Relaxed structures from a DFT study of interstitial H in amorphous In-Ga-Zn oxide (In:Ga:Zn = 2:1:2)

They can include metastable forms and reference structures, such as a clean host or a free molecule. Learned potentials proposed many of the starting structures, and made any amorphous part.

A periodic cell (Ga14HIn28O91Zn28, charge -1), relaxed in HSE06:
162
Lattice="12.712 0 0 0 12.712 0 0 0 12.712" pbc="T T T"
In 6.537 3.433 0.035
Ga 1.809 4.282 0.042
O 2.578 2.564 0.065
O 7.901 7.424 0.288
In 8.952 5.642 0.351
In 0.367 11.863 0.438
O 7.899 1.976 0.548
O 10.178 0.492 0.69
O 9.975 3.595 0.728
O 0.365 5.554 0.709
Zn 11.848 3.806 0.833
Zn 3.593 6.376 0.864
In 1.247 8.828 0.943
O 9.648 9.771 0.895
O 7.35 11.76 0.986
O 5.215 2.087 1.088
Zn 6.169 8.271 1.215
Zn 3.779 11.159 1.445
O 5.367 6.501 1.459
Ga 10.732 8.467 1.525
H 11.783 11.205 1.502
O 10.386 6.649 1.608
Zn 6.451 0.603 1.734
O 0.122 0.881 1.701
O 7.398 4.549 1.731
O 2.726 4.758 1.665
O 1.894 10.75 1.794
Zn 3.777 3.114 2.007
O 4.564 9.463 2.027
Zn 8.332 10.471 2.139
In 8.757 2.955 2.363
In 11.079 0.083 2.522
O 1.838 7.44 2.505
O 12.258 9.052 2.513
O 12.592 3.552 2.669
O 4.942 12.135 2.732
Ga 0.97 2.018 2.814
In 1.071 5.365 2.844
Ga 6.144 5.556 2.796
O 7.003 9.263 2.822
O 2.737 1.867 3.002
O 9.534 11.567 3.232
O 7.279 1.662 3.324
O 5.12 4.029 3.389
In 3.524 8.368 3.449
Ga 5.717 10.547 3.461
Zn 10.46 6.32 3.565
Zn 1.393 10.787 3.639
O 10.026 1.571 3.667
O 9.67 4.408 3.681
O 9.862 8.473 3.676
Ga 0.315 8.05 3.844
Zn 3.679 0.424 3.929
O 12.379 6.372 3.986
O 7.248 6.327 4.129
O 4.596 6.756 4.116
Zn 8.013 8.238 4.145
O 12.276 11.617 4.158
Ga 5.967 2.598 4.278
In 8.432 0.193 4.537
O 2.052 4.598 4.52
In 10.7 10.21 4.478
O 0.272 1.746 4.556
In 11.125 3.129 4.564
O 1.75 9.021 4.565
O 6.945 11.404 4.641
Zn 3.841 5.033 4.663
O 4.55 9.759 4.669
O 2.256 12.117 4.791
O 4.865 1.421 5.084
Ga 0.625 0.073 5.228
In 8.353 4.964 5.383
O 6.817 3.538 5.58
O 12.05 8.745 5.587
Zn 1.412 3.31 5.653
O 10.084 6.222 5.741
In 5.827 7.081 5.797
O 9.586 11.352 5.875
O 7.326 8.653 6.003
O 12.224 3.658 6.237
O 9.555 3.45 6.271
O 7.719 0.659 6.504
O 4.54 5.348 6.463
Zn 1.163 8.726 6.46
Zn 5.736 0.63 6.603
Ga 10.96 7.616 6.551
In 4.043 10.097 6.581
In 7.504 10.754 6.555
O 12.65 12.706 6.904
O 7.299 5.928 7.055
O 4.648 8.165 7.139
Zn 10.636 12.361 7.078
O 1.759 2.247 7.179
O 2.143 10.161 7.337
O 5.466 11.444 7.271
Zn 8.668 2.132 7.427
In 5.825 3.975 7.355
In 10.749 4.747 7.387
O 9.757 8.64 7.453
Zn 8.045 7.678 7.635
O 1.701 7.335 7.665
O 4.866 2.078 7.91
In 12.47 2.146 7.861
O 10.453 1.374 8.032
O 11.593 6.63 8.001
In 3.707 6.537 8.054
Ga 3.081 1.659 8.275
O 8.194 10.597 8.505
In 0.98 11.707 8.458
O 2.899 12.574 8.524
O 7.376 3.093 8.625
In 0.687 5.797 8.744
O 10.973 11.377 8.709
O 2.579 4.951 8.836
Ga 9.912 9.903 8.795
O 12.201 4.007 8.914
O 9.605 5.053 9.116
Zn 2.236 9.026 9.07
Zn 4.598 11.728 9.122
O 5.43 5.112 9.169
O 0.176 0.838 9.541
O 0.553 9.947 9.466
Zn 6.184 1.855 9.551
In 7.565 5.13 9.571
O 8.06 7.306 9.618
Zn 10.22 6.937 9.736
O 3.446 7.649 9.833
Zn 7.689 11.879 9.871
O 5.98 0.02 9.998
In 10.829 0.377 10.003
O 2.877 2.261 10.031
O 3.651 10.293 10.05
In 3.904 4.105 10.226
O 10.565 8.882 10.219
Zn 10.878 4.091 10.444
O 0.449 6.646 10.637
O 8.953 0.291 10.919
O 10.652 2.29 11.004
Ga 12.151 9.758 10.98
In 1.121 1.86 11.135
O 5.315 2.742 11.134
Zn 2.266 6.841 11.109
Zn 4.222 8.77 11.221
In 7.763 8.483 11.306
O 7.965 10.508 11.277
Zn 2.638 11.211 11.329
O 10.569 5.825 11.493
O 11.438 11.45 11.506
O 7.692 4.689 11.589
O 3.112 5.21 11.788
O 1.79 0.096 11.939
O 0.27 3.527 11.926
O 1.071 10.151 12.028
O 5.849 9.088 12.085
In 4.063 1.279 12.168
Ga 12.118 6.535 12.17
Ga 9.494 1.841 12.34
Zn 6.198 11.044 12.305
In 9.445 11.492 12.433
O 4.378 11.938 12.43
O 2.882 7.937 12.62
O 12.026 8.328 12.638
